Computed properties of V10Co (C2/m)

The starting structure is a guess, made by putting other elements into another crystal's structure, and relaxing or resizing it with learned potentials.

Our DFT code relaxed the cell in r2SCAN, with our DFT code's soft PAW datasets, plane waves to 500 eV, Gaussian smearing of 0.1 eV. That geometry also served for the hybrid HSE06 (our DFT code). A copy was also relaxed with PBEsol (our DFT code) and the machine-learned potential SevenNet-l3i5.

Computing times, on virtual CPUs of a shared AMD EPYC server
Method | k-points | One run
r2SCAN (our DFT code) | 9×9×6 | 1.8 min on 2 CPUs
r2SCAN (VASP) | 9×9×6 | not given
PBEsol (our DFT code) | 9×9×6 | 60 s on 2 CPUs
r2SCAN+rVV10 (our DFT code) | 9×9×6 | 66 s on 2 CPUs
OFR2 (VASP) | 9×9×6 | not given
HSE06 (our DFT code) | 9×9×6 | 96 s on 12 CPUs
SevenNet-l3i5 | n/a | under 1 s on 1 CPU
One run is the wall time to compute the 11-atom cell from scratch, at fixed geometry with those k-points, plus any analysis of its bands, orbitals and charges, which differs between methods.

The properties listed below are for a state with no moment on Co. HSE06 tends to make a metal's bands too wide and its moments too large, so a GGA is often nearer to measurement. The density of states is a broadened average over interpolated bands, and can be 20% or more from the value at the Fermi level itself.

data_V10Co
_symmetry_space_group_name_H-M 'C2/m'
_symmetry_Int_Tables_number 12
_cell_length_a 12.029
_cell_length_b 4.214
_cell_length_c 6.402
_cell_angle_alpha 90
_cell_angle_beta 119.39
_cell_angle_gamma 90
loop_
_atom_site_label
_atom_site_fract_x
_atom_site_fract_y
_atom_site_fract_z
V1 0.0917 0 0.4501
V2 0.8183 0 0.0895
V3 0.2753 0 0.3648
V4 0.6344 0 0.18
V5 0.4528 0 0.2736
Co1 0 0 0

Property | r2SCAN | HSE06 | PBEsol | SevenNet-l3i5
Formation energy (eV/atom) | −0.054 | n/a | −0.076 | −0.054
Volume per atom (Å³) | 12.85 | n/a | 12.57 | 13.17
Bulk modulus (GPa) | n/a | n/a | 206 | 177
Density of states within 0.4 eV of E_F (states/eV per atom) | 1.21 | 0.89 | 1.25 | n/a
Shear modulus (GPa) | n/a | n/a | 48 | 53
Debye temperature from elasticity (K) | n/a | n/a | 386 | 404
Highest phonon at Γ (cm⁻¹) | n/a | n/a | 302 | 245

It has no band gap in r2SCAN, and the states at the Fermi level are mainly V d. It has none in HSE06 either.

At 0 K, PBEsol finds no imaginary vibration at the zone centre.